Relaxed structures from a DFT study of these cases:
- a 2-atom Co cluster on TiN(111), with a full layer of O in the places of the next N
- a single Co adatom on TiN(111), with a full layer of O in the places of the next N
- a 3-atom Co cluster on TiN(111), with a full layer of O in the places of the next N
- a 4-atom Co cluster on TiN(111), with a full layer of O in the places of the next N
- a 5-atom Co cluster on TiN(111), with a full layer of O in the places of the next N
- a 6-atom Co cluster on TiN(111), with a full layer of O in the places of the next N

They can include metastable forms and reference structures, such as a clean host or a free molecule. Learned potentials proposed many of the starting structures, and made any amorphous part.

A slab (CoN36O24Ti48, net moment 2.2 μB), relaxed in r2SCAN+rVV10 with the first 48 atoms held:
109
Lattice="10.3475 0 0 -5.1737 8.9612 0 0 0 27.7" pbc="T T F"
O 1.725 0 2
O 6.898 0 2
O -0.862 1.494 2
O 4.311 1.494 2
O 1.725 2.987 2
O 6.898 2.987 2
O -0.862 4.481 2
O 4.311 4.481 2
O -3.449 5.974 2
O 1.725 5.974 2
O -0.862 7.468 2
O 4.311 7.468 2
Ti 3.449 0 2.95
Ti 8.623 0 2.95
Ti 0.862 1.494 2.95
Ti 6.036 1.494 2.95
Ti -1.725 2.987 2.95
Ti 3.449 2.987 2.95
Ti 0.862 4.481 2.95
Ti 6.036 4.481 2.95
Ti -1.725 5.974 2.95
Ti 3.449 5.974 2.95
Ti -4.312 7.468 2.95
Ti 0.862 7.468 2.95
N 0 0 4.17
N 5.174 0 4.17
N 2.587 1.494 4.17
N 7.761 1.494 4.17
N 0 2.987 4.17
N 5.174 2.987 4.17
N -2.587 4.481 4.17
N 2.587 4.481 4.17
N 0 5.974 4.17
N 5.174 5.974 4.17
N -2.587 7.468 4.17
N 2.587 7.468 4.17
Ti 1.725 0 5.389
Ti 6.898 0 5.389
Ti -0.862 1.494 5.389
Ti 4.311 1.494 5.389
Ti 1.725 2.987 5.389
Ti 6.898 2.987 5.389
Ti -0.862 4.481 5.389
Ti 4.311 4.481 5.389
Ti -3.449 5.974 5.389
Ti 1.725 5.974 5.389
Ti -0.862 7.468 5.389
Ti 4.311 7.468 5.389
N 3.447 0.003 6.609
N 0.86 1.49 6.609
N 6.034 1.497 6.609
N 3.448 2.989 6.609
N 8.621 2.984 6.609
N 0.861 4.478 6.607
N 6.04 4.481 6.609
N -1.723 5.974 6.609
N 3.452 5.974 6.607
N -4.308 7.468 6.609
N 0.861 7.47 6.607
N 3.448 8.959 6.608
Ti 5.17 0.006 7.815
Ti 2.583 1.499 7.82
Ti 7.757 1.487 7.819
Ti -0.004 2.981 7.815
Ti 5.17 2.993 7.82
Ti -2.58 4.48 7.82
Ti 2.583 4.486 7.823
Ti 0.006 5.974 7.823
Ti 5.181 5.974 7.815
Ti -2.58 7.468 7.819
Ti 2.583 7.462 7.823
Ti 5.17 8.955 7.82
N 1.724 0 9.062
N 6.901 0.007 9.057
N 4.308 1.5 9.066
N 9.482 1.488 9.066
N 1.727 2.98 9.058
N 6.898 2.987 9.062
N -0.87 4.479 9.058
N 4.317 4.475 9.058
N -3.442 5.974 9.066
N 1.725 5.974 9.052
N -0.87 7.47 9.058
N 4.317 7.473 9.057
Ti 0.851 4.461 10.219
Ti 3.473 5.975 10.218
Ti 0.851 7.488 10.218
Ti 3.454 0.001 10.306
Ti 8.627 0.007 10.308
Ti 0.86 1.498 10.305
Ti 6.034 1.491 10.305
Ti -1.72 2.988 10.305
Ti 3.452 2.982 10.307
Ti 6.034 4.486 10.307
Ti -1.73 5.974 10.306
Ti 6.035 7.465 10.305
O 5.173 0.001 11.238
O 2.584 1.493 11.236
O 7.757 1.494 11.236
O 0 2.986 11.238
O 5.176 2.99 11.236
O -2.586 4.478 11.236
O 5.175 5.974 11.238
O -2.586 7.471 11.236
O -5.172 8.958 11.236
O 2.597 4.464 11.327
O -0.019 5.975 11.327
O 2.597 7.485 11.327
Co 1.725 5.975 12.223

A slab (CoN36O24Ti48, net moment 2.2 μB), relaxed in RPBE with the first 48 atoms held:
109
Lattice="10.3475 0 0 -5.1737 8.9612 0 0 0 27.7" pbc="T T F"
O 1.725 0 2
O 6.898 0 2
O -0.862 1.494 2
O 4.311 1.494 2
O 1.725 2.987 2
O 6.898 2.987 2
O -0.862 4.481 2
O 4.311 4.481 2
O -3.449 5.974 2
O 1.725 5.974 2
O -0.862 7.468 2
O 4.311 7.468 2
Ti 3.449 0 2.95
Ti 8.623 0 2.95
Ti 0.862 1.494 2.95
Ti 6.036 1.494 2.95
Ti -1.725 2.987 2.95
Ti 3.449 2.987 2.95
Ti 0.862 4.481 2.95
Ti 6.036 4.481 2.95
Ti -1.725 5.974 2.95
Ti 3.449 5.974 2.95
Ti -4.312 7.468 2.95
Ti 0.862 7.468 2.95
N 0 0 4.17
N 5.174 0 4.17
N 2.587 1.494 4.17
N 7.761 1.494 4.17
N 0 2.987 4.17
N 5.174 2.987 4.17
N -2.587 4.481 4.17
N 2.587 4.481 4.17
N 0 5.974 4.17
N 5.174 5.974 4.17
N -2.587 7.468 4.17
N 2.587 7.468 4.17
Ti 1.725 0 5.389
Ti 6.898 0 5.389
Ti -0.862 1.494 5.389
Ti 4.311 1.494 5.389
Ti 1.725 2.987 5.389
Ti 6.898 2.987 5.389
Ti -0.862 4.481 5.389
Ti 4.311 4.481 5.389
Ti -3.449 5.974 5.389
Ti 1.725 5.974 5.389
Ti -0.862 7.468 5.389
Ti 4.311 7.468 5.389
N 3.448 0.004 6.642
N 0.86 1.491 6.642
N 6.034 1.497 6.642
N 3.448 2.99 6.641
N 8.622 2.984 6.642
N 0.861 4.479 6.64
N 6.04 4.481 6.642
N -1.722 5.974 6.641
N 3.451 5.974 6.64
N -4.308 7.467 6.642
N 0.861 7.47 6.64
N 3.448 8.959 6.641
Ti 5.17 0.006 7.869
Ti 2.583 1.499 7.874
Ti 7.757 1.488 7.874
Ti -0.003 2.981 7.869
Ti 5.171 2.993 7.874
Ti -2.581 4.48 7.874
Ti 2.583 4.487 7.878
Ti 0.007 5.974 7.878
Ti 5.181 5.974 7.869
Ti -2.581 7.468 7.874
Ti 2.583 7.461 7.878
Ti 5.171 8.956 7.874
N 1.725 0 9.135
N 6.9 0.007 9.132
N 4.307 1.501 9.14
N 9.481 1.486 9.14
N 1.726 2.981 9.132
N 6.898 2.987 9.135
N -0.869 4.479 9.132
N 4.316 4.476 9.132
N -3.441 5.974 9.14
N 1.725 5.974 9.125
N -0.869 7.47 9.132
N 4.316 7.473 9.132
Ti 0.852 4.463 10.311
Ti 3.469 5.974 10.31
Ti 0.852 7.486 10.31
Ti 3.455 0 10.399
Ti 8.625 0.004 10.404
Ti 0.86 1.499 10.398
Ti 6.034 1.489 10.398
Ti -1.719 2.987 10.398
Ti 3.451 2.984 10.404
Ti 6.033 4.486 10.399
Ti -1.729 5.974 10.403
Ti 6.033 7.463 10.398
O 5.173 0.001 11.362
O 2.584 1.492 11.362
O 7.758 1.495 11.362
O -0.001 2.986 11.363
O 5.177 2.989 11.362
O 7.76 4.478 11.362
O 5.175 5.974 11.362
O -2.587 7.471 11.362
O -5.171 8.96 11.362
O 2.603 4.453 11.469
O -0.032 5.974 11.469
O 2.603 7.496 11.469
Co 1.725 5.974 12.35

A slab (Co2N36O24Ti48), relaxed in r2SCAN+rVV10 with the first 48 atoms held:
110
Lattice="10.3475 0 0 -5.1737 8.9612 0 0 0 27.7" pbc="T T F"
O 1.725 0 2
O 6.898 0 2
O -0.862 1.494 2
O 4.311 1.494 2
O 1.725 2.987 2
O 6.898 2.987 2
O -0.862 4.481 2
O 4.311 4.481 2
O -3.449 5.974 2
O 1.725 5.974 2
O -0.862 7.468 2
O 4.311 7.468 2
Ti 3.449 0 2.95
Ti 8.623 0 2.95
Ti 0.862 1.494 2.95
Ti 6.036 1.494 2.95
Ti -1.725 2.987 2.95
Ti 3.449 2.987 2.95
Ti 0.862 4.481 2.95
Ti 6.036 4.481 2.95
Ti -1.725 5.974 2.95
Ti 3.449 5.974 2.95
Ti -4.312 7.468 2.95
Ti 0.862 7.468 2.95
N 0 0 4.17
N 5.174 0 4.17
N 2.587 1.494 4.17
N 7.761 1.494 4.17
N 0 2.987 4.17
N 5.174 2.987 4.17
N -2.587 4.481 4.17
N 2.587 4.481 4.17
N 0 5.974 4.17
N 5.174 5.974 4.17
N -2.587 7.468 4.17
N 2.587 7.468 4.17
Ti 1.725 0 5.389
Ti 6.898 0 5.389
Ti -0.862 1.494 5.389
Ti 4.311 1.494 5.389
Ti 1.725 2.987 5.389
Ti 6.898 2.987 5.389
Ti -0.862 4.481 5.389
Ti 4.311 4.481 5.389
Ti -3.449 5.974 5.389
Ti 1.725 5.974 5.389
Ti -0.862 7.468 5.389
Ti 4.311 7.468 5.389
N 3.446 -0.001 6.612
N 8.626 0.004 6.611
N 0.859 1.499 6.61
N 6.033 1.489 6.608
N 3.445 2.986 6.611
N 8.62 2.987 6.611
N 0.864 4.483 6.611
N 6.034 4.475 6.61
N -1.724 5.973 6.61
N 3.455 5.974 6.609
N -4.31 7.47 6.612
N 0.868 7.467 6.61
Ti 0.007 0.007 7.827
Ti 2.577 1.491 7.827
Ti 7.753 1.493 7.823
Ti -0.005 2.996 7.825
Ti 5.167 2.973 7.819
Ti 2.591 4.487 7.824
Ti 7.755 4.482 7.827
Ti 0.001 5.98 7.827
Ti 5.184 5.973 7.828
Ti -2.582 7.46 7.838
Ti 2.602 7.466 7.819
Ti -0.005 8.952 7.828
N 1.72 0.009 9.064
N 6.903 0.006 9.06
N -0.864 1.499 9.07
N 4.311 1.494 9.065
N 1.721 2.991 9.07
N 6.897 2.976 9.064
N -0.857 4.473 9.06
N 4.304 4.48 9.061
N 1.736 5.97 9.064
N 6.895 5.973 9.059
N -0.859 7.471 9.059
N 4.311 7.469 9.065
Ti 3.445 0.035 10.231
Ti 6.023 4.461 10.224
Ti -1.711 5.95 10.193
Ti 0.887 7.47 10.224
Ti 6.01 7.49 10.231
Ti 8.625 0 10.31
Ti 0.867 1.489 10.325
Ti 6.042 1.511 10.317
Ti -1.718 2.977 10.304
Ti 3.45 2.988 10.31
Ti 0.869 4.471 10.305
Ti 3.434 5.979 10.316
O 7.759 1.491 11.247
O 0.002 2.984 11.247
O 5.172 2.992 11.248
O 2.59 4.481 11.247
O 2.583 7.472 11.248
O -0.002 0.003 11.251
O 5.192 0.043 11.336
O 2.586 1.496 11.251
O -2.565 4.454 11.337
O 0.013 5.943 11.337
O 5.127 5.98 11.336
O -2.584 7.463 11.448
Co 6.833 5.887 12.241
Co -0.756 7.481 12.24

A slab (Co2N36O24Ti48, net moment 5 μB), relaxed in r2SCAN+rVV10 with the first 48 atoms held:
110
Lattice="10.3475 0 0 -5.1737 8.9612 0 0 0 27.7" pbc="T T F"
O 1.725 0 2
O 6.898 0 2
O -0.862 1.494 2
O 4.311 1.494 2
O 1.725 2.987 2
O 6.898 2.987 2
O -0.862 4.481 2
O 4.311 4.481 2
O -3.449 5.974 2
O 1.725 5.974 2
O -0.862 7.468 2
O 4.311 7.468 2
Ti 3.449 0 2.95
Ti 8.623 0 2.95
Ti 0.862 1.494 2.95
Ti 6.036 1.494 2.95
Ti -1.725 2.987 2.95
Ti 3.449 2.987 2.95
Ti 0.862 4.481 2.95
Ti 6.036 4.481 2.95
Ti -1.725 5.974 2.95
Ti 3.449 5.974 2.95
Ti -4.312 7.468 2.95
Ti 0.862 7.468 2.95
N 0 0 4.17
N 5.174 0 4.17
N 2.587 1.494 4.17
N 7.761 1.494 4.17
N 0 2.987 4.17
N 5.174 2.987 4.17
N -2.587 4.481 4.17
N 2.587 4.481 4.17
N 0 5.974 4.17
N 5.174 5.974 4.17
N -2.587 7.468 4.17
N 2.587 7.468 4.17
Ti 1.725 0 5.389
Ti 6.898 0 5.389
Ti -0.862 1.494 5.389
Ti 4.311 1.494 5.389
Ti 1.725 2.987 5.389
Ti 6.898 2.987 5.389
Ti -0.862 4.481 5.389
Ti 4.311 4.481 5.389
Ti -3.449 5.974 5.389
Ti 1.725 5.974 5.389
Ti -0.862 7.468 5.389
Ti 4.311 7.468 5.389
N 3.449 0 6.608
N 8.625 0 6.603
N 0.866 1.494 6.61
N 6.035 1.495 6.603
N -1.724 2.988 6.607
N 3.448 2.99 6.611
N 0.86 4.477 6.611
N 6.034 4.484 6.611
N -1.726 5.971 6.611
N 3.449 5.974 6.608
N -4.308 7.468 6.611
N 0.861 7.465 6.604
Ti 5.175 0 7.809
Ti 10.341 0.001 7.82
Ti 2.593 1.492 7.824
Ti 7.76 1.492 7.809
Ti -0.006 2.981 7.827
Ti 5.178 2.983 7.82
Ti 2.584 4.488 7.824
Ti 7.758 4.472 7.827
Ti 0.002 5.978 7.821
Ti 5.169 5.979 7.824
Ti -2.579 7.469 7.824
Ti 2.585 7.469 7.81
N 1.723 8.96 9.034
N 1.729 0 9.067
N -0.857 1.504 9.054
N 4.299 1.493 9.054
N 1.724 2.987 9.067
N 6.904 2.997 9.054
N -0.865 4.477 9.069
N 4.309 4.485 9.067
N -3.449 5.974 9.067
N 1.73 5.966 9.059
N -0.872 7.469 9.058
N 4.317 7.457 9.054
Ti 8.655 0 10.206
Ti 6.02 1.522 10.208
Ti 0.847 7.441 10.224
Ti 0.873 1.488 10.312
Ti 3.449 2.999 10.311
Ti 8.611 2.967 10.302
Ti 0.85 4.472 10.313
Ti 6.026 4.487 10.312
Ti -1.726 5.959 10.313
Ti 3.436 5.996 10.312
Ti -4.301 7.474 10.31
Ti -1.7 8.96 10.312
O 0 0 11.23
O 2.596 1.495 11.236
O -0.002 2.977 11.238
O 5.173 2.987 11.231
O 2.582 4.488 11.237
O 7.753 4.474 11.238
O -0.001 5.973 11.233
O 5.17 5.983 11.236
O -2.578 7.467 11.237
O 5.225 0.007 11.29
O 7.727 1.435 11.314
O 2.566 7.516 11.292
Co 6.915 0.024 12.575
Co 1.334 8.314 14.571

A slab (Co2N36O24Ti48, net moment 5 μB), relaxed in r2SCAN+rVV10 with the first 48 atoms held:
110
Lattice="10.3475 0 0 -5.1737 8.9612 0 0 0 27.7" pbc="T T F"
O 1.725 0 2
O 6.898 0 2
O -0.862 1.494 2
O 4.311 1.494 2
O 1.725 2.987 2
O 6.898 2.987 2
O -0.862 4.481 2
O 4.311 4.481 2
O -3.449 5.974 2
O 1.725 5.974 2
O -0.862 7.468 2
O 4.311 7.468 2
Ti 3.449 0 2.95
Ti 8.623 0 2.95
Ti 0.862 1.494 2.95
Ti 6.036 1.494 2.95
Ti -1.725 2.987 2.95
Ti 3.449 2.987 2.95
Ti 0.862 4.481 2.95
Ti 6.036 4.481 2.95
Ti -1.725 5.974 2.95
Ti 3.449 5.974 2.95
Ti -4.312 7.468 2.95
Ti 0.862 7.468 2.95
N 0 0 4.17
N 5.174 0 4.17
N 2.587 1.494 4.17
N 7.761 1.494 4.17
N 0 2.987 4.17
N 5.174 2.987 4.17
N -2.587 4.481 4.17
N 2.587 4.481 4.17
N 0 5.974 4.17
N 5.174 5.974 4.17
N -2.587 7.468 4.17
N 2.587 7.468 4.17
Ti 1.725 0 5.389
Ti 6.898 0 5.389
Ti -0.862 1.494 5.389
Ti 4.311 1.494 5.389
Ti 1.725 2.987 5.389
Ti 6.898 2.987 5.389
Ti -0.862 4.481 5.389
Ti 4.311 4.481 5.389
Ti -3.449 5.974 5.389
Ti 1.725 5.974 5.389
Ti -0.862 7.468 5.389
Ti 4.311 7.468 5.389
N 3.449 0 6.607
N 8.626 0 6.604
N 0.866 1.493 6.611
N 6.035 1.495 6.603
N -1.724 2.988 6.608
N 3.447 2.99 6.611
N 0.86 4.478 6.611
N 6.034 4.483 6.611
N -1.727 5.971 6.611
N 3.449 5.974 6.608
N -4.307 7.468 6.611
N 0.861 7.466 6.604
Ti 5.175 0 7.81
Ti 10.343 0 7.82
Ti 2.595 1.492 7.828
Ti 7.76 1.491 7.808
Ti -0.005 2.981 7.823
Ti 5.175 2.982 7.82
Ti 2.584 4.487 7.823
Ti 7.758 4.474 7.823
Ti 0.001 5.979 7.821
Ti 5.169 5.98 7.822
Ti -2.579 7.47 7.827
Ti 2.586 7.469 7.809
N 6.901 0 9.034
N 1.729 0 9.069
N -0.858 1.502 9.057
N 4.3 1.494 9.055
N 1.724 2.987 9.067
N 6.905 2.997 9.054
N -0.865 4.476 9.067
N 4.309 4.485 9.067
N -3.449 5.974 9.067
N 1.731 5.964 9.054
N -0.874 7.468 9.055
N 4.316 7.459 9.057
Ti 8.653 0.002 10.225
Ti 6.019 1.521 10.207
Ti 0.845 7.441 10.208
Ti 3.474 0 10.302
Ti 0.878 1.488 10.313
Ti 3.451 2.998 10.312
Ti 8.613 2.968 10.311
Ti 0.854 4.474 10.311
Ti 6.027 4.489 10.313
Ti -1.724 5.965 10.312
Ti 3.438 5.996 10.312
Ti -4.297 7.475 10.31
O 0 0.001 11.232
O 2.596 1.497 11.239
O -0.004 2.979 11.236
O 5.175 2.989 11.231
O 2.581 4.488 11.236
O 7.754 4.473 11.236
O 0.001 5.973 11.231
O 5.17 5.982 11.237
O -2.578 7.464 11.239
O 5.243 0 11.314
O 7.731 1.452 11.292
O 2.558 7.509 11.291
Co 6.881 0 12.574
Co 2.471 8.958 14.581

A slab (Co2N36O24Ti48, net moment 4.3 μB), relaxed in RPBE with the first 48 atoms held:
110
Lattice="10.3475 0 0 -5.1737 8.9612 0 0 0 27.7" pbc="T T F"
O 1.725 0 2
O 6.898 0 2
O -0.862 1.494 2
O 4.311 1.494 2
O 1.725 2.987 2
O 6.898 2.987 2
O -0.862 4.481 2
O 4.311 4.481 2
O -3.449 5.974 2
O 1.725 5.974 2
O -0.862 7.468 2
O 4.311 7.468 2
Ti 3.449 0 2.95
Ti 8.623 0 2.95
Ti 0.862 1.494 2.95
Ti 6.036 1.494 2.95
Ti -1.725 2.987 2.95
Ti 3.449 2.987 2.95
Ti 0.862 4.481 2.95
Ti 6.036 4.481 2.95
Ti -1.725 5.974 2.95
Ti 3.449 5.974 2.95
Ti -4.312 7.468 2.95
Ti 0.862 7.468 2.95
N 0 0 4.17
N 5.174 0 4.17
N 2.587 1.494 4.17
N 7.761 1.494 4.17
N 0 2.987 4.17
N 5.174 2.987 4.17
N -2.587 4.481 4.17
N 2.587 4.481 4.17
N 0 5.974 4.17
N 5.174 5.974 4.17
N -2.587 7.468 4.17
N 2.587 7.468 4.17
Ti 1.725 0 5.389
Ti 6.898 0 5.389
Ti -0.862 1.494 5.389
Ti 4.311 1.494 5.389
Ti 1.725 2.987 5.389
Ti 6.898 2.987 5.389
Ti -0.862 4.481 5.389
Ti 4.311 4.481 5.389
Ti -3.449 5.974 5.389
Ti 1.725 5.974 5.389
Ti -0.862 7.468 5.389
Ti 4.311 7.468 5.389
N 8.627 0.003 6.643
N 0.86 1.498 6.642
N 6.033 1.489 6.64
N 3.445 2.986 6.643
N 8.62 2.988 6.643
N 0.863 4.484 6.643
N 6.034 4.476 6.643
N -1.724 5.973 6.643
N 3.455 5.975 6.64
N -4.309 7.47 6.644
N 0.868 7.467 6.643
N -1.727 8.96 6.644
Ti 0.007 0.008 7.88
Ti 2.577 1.492 7.88
Ti 7.753 1.494 7.875
Ti -0.004 2.994 7.877
Ti 5.167 2.974 7.873
Ti 2.59 4.487 7.875
Ti 7.755 4.484 7.881
Ti 0 5.981 7.881
Ti 5.185 5.974 7.881
Ti -2.582 7.459 7.892
Ti 2.602 7.467 7.873
Ti -0.005 8.952 7.881
N 1.721 0.007 9.139
N 6.902 0.006 9.132
N -0.864 1.5 9.143
N 4.309 1.492 9.138
N 1.72 2.992 9.143
N 6.895 2.974 9.137
N -0.861 4.478 9.136
N 4.305 4.48 9.132
N 1.737 5.971 9.137
N 6.897 5.973 9.132
N -0.861 7.468 9.132
N 4.315 7.469 9.138
Ti 3.449 0.032 10.325
Ti 6.024 4.464 10.315
Ti -1.713 5.954 10.301
Ti 0.883 7.471 10.315
Ti 6.008 7.484 10.325
Ti 0.867 1.486 10.418
Ti 6.041 1.51 10.411
Ti -1.719 2.978 10.397
Ti 3.451 2.987 10.4
Ti 0.868 4.471 10.397
Ti 3.433 5.978 10.41
Ti 3.45 8.959 10.4
O 10.343 0.003 11.373
O 2.587 1.498 11.373
O 7.761 1.491 11.37
O 0.004 2.981 11.37
O 5.172 2.993 11.37
O 2.589 4.479 11.37
O 2.582 7.472 11.37
O 5.2 0.054 11.476
O -2.559 4.442 11.478
O 0.02 5.931 11.478
O 5.114 5.978 11.476
O -2.601 7.492 11.618
Co 6.836 5.886 12.361
Co -0.756 7.478 12.361

A slab (Co2N36O24Ti48, net moment 5 μB), relaxed in RPBE with the first 48 atoms held:
110
Lattice="10.3475 0 0 -5.1737 8.9612 0 0 0 27.7" pbc="T T F"
O 1.725 0 2
O 6.898 0 2
O -0.862 1.494 2
O 4.311 1.494 2
O 1.725 2.987 2
O 6.898 2.987 2
O -0.862 4.481 2
O 4.311 4.481 2
O -3.449 5.974 2
O 1.725 5.974 2
O -0.862 7.468 2
O 4.311 7.468 2
Ti 3.449 0 2.95
Ti 8.623 0 2.95
Ti 0.862 1.494 2.95
Ti 6.036 1.494 2.95
Ti -1.725 2.987 2.95
Ti 3.449 2.987 2.95
Ti 0.862 4.481 2.95
Ti 6.036 4.481 2.95
Ti -1.725 5.974 2.95
Ti 3.449 5.974 2.95
Ti -4.312 7.468 2.95
Ti 0.862 7.468 2.95
N 0 0 4.17
N 5.174 0 4.17
N 2.587 1.494 4.17
N 7.761 1.494 4.17
N 0 2.987 4.17
N 5.174 2.987 4.17
N -2.587 4.481 4.17
N 2.587 4.481 4.17
N 0 5.974 4.17
N 5.174 5.974 4.17
N -2.587 7.468 4.17
N 2.587 7.468 4.17
Ti 1.725 0 5.389
Ti 6.898 0 5.389
Ti -0.862 1.494 5.389
Ti 4.311 1.494 5.389
Ti 1.725 2.987 5.389
Ti 6.898 2.987 5.389
Ti -0.862 4.481 5.389
Ti 4.311 4.481 5.389
Ti -3.449 5.974 5.389
Ti 1.725 5.974 5.389
Ti -0.862 7.468 5.389
Ti 4.311 7.468 5.389
N 3.449 0 6.64
N 8.624 0 6.636
N 0.865 1.493 6.644
N 6.035 1.495 6.636
N -1.725 2.987 6.64
N 3.449 2.99 6.644
N 0.861 4.478 6.643
N 6.034 4.483 6.643
N -1.726 5.971 6.643
N 3.449 5.974 6.64
N -4.309 7.469 6.644
N 0.862 7.466 6.636
Ti 5.176 0 7.865
Ti 10.341 0.001 7.876
Ti 2.593 1.493 7.879
Ti 7.76 1.492 7.865
Ti -0.004 2.983 7.88
Ti 5.178 2.982 7.875
Ti 2.584 4.487 7.877
Ti 7.759 4.475 7.88
Ti 0.003 5.98 7.873
Ti 5.17 5.979 7.879
Ti -2.581 7.468 7.877
Ti 2.585 7.469 7.865
N 1.731 0 9.141
N 6.898 -0.001 9.109
N -0.856 1.503 9.127
N 4.301 1.494 9.129
N 1.724 2.988 9.14
N 6.903 2.997 9.127
N -0.865 4.477 9.141
N 4.308 4.487 9.142
N -3.449 5.974 9.14
N 1.729 5.966 9.131
N -0.872 7.468 9.131
N 4.317 7.458 9.129
Ti 8.649 0.001 10.306
Ti 6.024 1.516 10.307
Ti 0.851 7.448 10.318
Ti 3.476 -0.001 10.406
Ti 0.872 1.488 10.403
Ti 3.449 3 10.403
Ti 8.61 2.964 10.395
Ti 0.85 4.473 10.404
Ti 6.026 4.486 10.403
Ti -1.725 5.96 10.404
Ti 3.435 5.998 10.406
Ti -4.3 7.474 10.402
O 0.001 0 11.355
O 7.734 1.447 11.437
O 2.596 1.494 11.363
O -0.003 2.979 11.363
O 5.173 2.988 11.355
O 2.582 4.488 11.363
O 7.755 4.473 11.363
O -0.002 5.972 11.355
O 5.17 5.983 11.363
O -2.578 7.468 11.364
O 2.557 7.517 11.428
O 0.056 8.96 11.427
Co 6.925 0.037 12.807
Co 1.494 8.65 14.841

A slab (Co3N36O24Ti48, net moment 6.9 μB), relaxed in r2SCAN+rVV10 with the first 48 atoms held:
111
Lattice="10.3475 0 0 -5.1737 8.9612 0 0 0 27.7" pbc="T T F"
O 1.725 0 2
O 6.898 0 2
O -0.862 1.494 2
O 4.311 1.494 2
O 1.725 2.987 2
O 6.898 2.987 2
O -0.862 4.481 2
O 4.311 4.481 2
O -3.449 5.974 2
O 1.725 5.974 2
O -0.862 7.468 2
O 4.311 7.468 2
Ti 3.449 0 2.95
Ti 8.623 0 2.95
Ti 0.862 1.494 2.95
Ti 6.036 1.494 2.95
Ti -1.725 2.987 2.95
Ti 3.449 2.987 2.95
Ti 0.862 4.481 2.95
Ti 6.036 4.481 2.95
Ti -1.725 5.974 2.95
Ti 3.449 5.974 2.95
Ti -4.312 7.468 2.95
Ti 0.862 7.468 2.95
N 0 0 4.17
N 5.174 0 4.17
N 2.587 1.494 4.17
N 7.761 1.494 4.17
N 0 2.987 4.17
N 5.174 2.987 4.17
N -2.587 4.481 4.17
N 2.587 4.481 4.17
N 0 5.974 4.17
N 5.174 5.974 4.17
N -2.587 7.468 4.17
N 2.587 7.468 4.17
Ti 1.725 0 5.389
Ti 6.898 0 5.389
Ti -0.862 1.494 5.389
Ti 4.311 1.494 5.389
Ti 1.725 2.987 5.389
Ti 6.898 2.987 5.389
Ti -0.862 4.481 5.389
Ti 4.311 4.481 5.389
Ti -3.449 5.974 5.389
Ti 1.725 5.974 5.389
Ti -0.862 7.468 5.389
Ti 4.311 7.468 5.389
N 3.454 0.001 6.614
N 0.865 1.495 6.608
N 6.035 1.487 6.614
N 3.455 2.987 6.61
N 8.619 2.984 6.605
N 0.864 4.482 6.605
N 6.035 4.484 6.61
N -1.726 5.977 6.608
N 3.449 5.978 6.611
N -4.311 7.473 6.612
N 0.861 7.465 6.613
N 3.445 8.96 6.612
Ti -0.004 0.011 7.822
Ti 2.587 1.498 7.821
Ti 7.761 1.497 7.83
Ti -0.005 2.991 7.813
Ti 5.184 2.985 7.827
Ti -2.582 4.479 7.82
Ti 2.592 4.481 7.818
Ti -0.008 5.969 7.83
Ti 5.173 5.981 7.822
Ti -2.584 7.469 7.834
Ti 2.583 7.473 7.838
Ti 0.009 8.953 7.851
N -0.857 1.488 9.05
N 1.737 2.977 9.044
N -0.865 4.49 9.039
N 6.898 0.001 9.082
N 4.316 1.493 9.076
N 6.884 2.983 9.051
N 4.297 4.481 9.06
N 1.729 5.979 9.06
N 6.889 5.983 9.054
N -0.856 7.474 9.073
N 4.314 7.465 9.068
N -3.444 8.955 9.064
Ti 8.611 2.996 10.163
Ti 0.883 4.472 10.194
Ti 6.011 4.488 10.25
Ti -1.732 6.003 10.24
Ti 0.884 1.47 10.258
Ti 6.044 1.488 10.31
Ti 3.467 2.982 10.321
Ti 3.442 5.965 10.322
Ti 0.857 7.462 10.31
Ti 6.023 7.48 10.32
Ti 3.437 8.936 10.279
Ti -1.717 8.959 10.322
O 2.589 1.5 11.243
O 5.17 5.98 11.246
O -2.599 7.47 11.249
O -0.005 0.026 11.26
O 0.027 2.963 11.322
O 5.184 2.999 11.252
O 2.573 4.472 11.253
O 7.703 4.518 11.289
O -0.008 5.903 11.347
O 2.589 7.454 11.257
O 0.003 8.957 11.26
O 7.819 1.518 11.355
Co -0.143 4.461 12.744
Co 8.976 2.324 12.768
Co -2.382 4.319 13.202
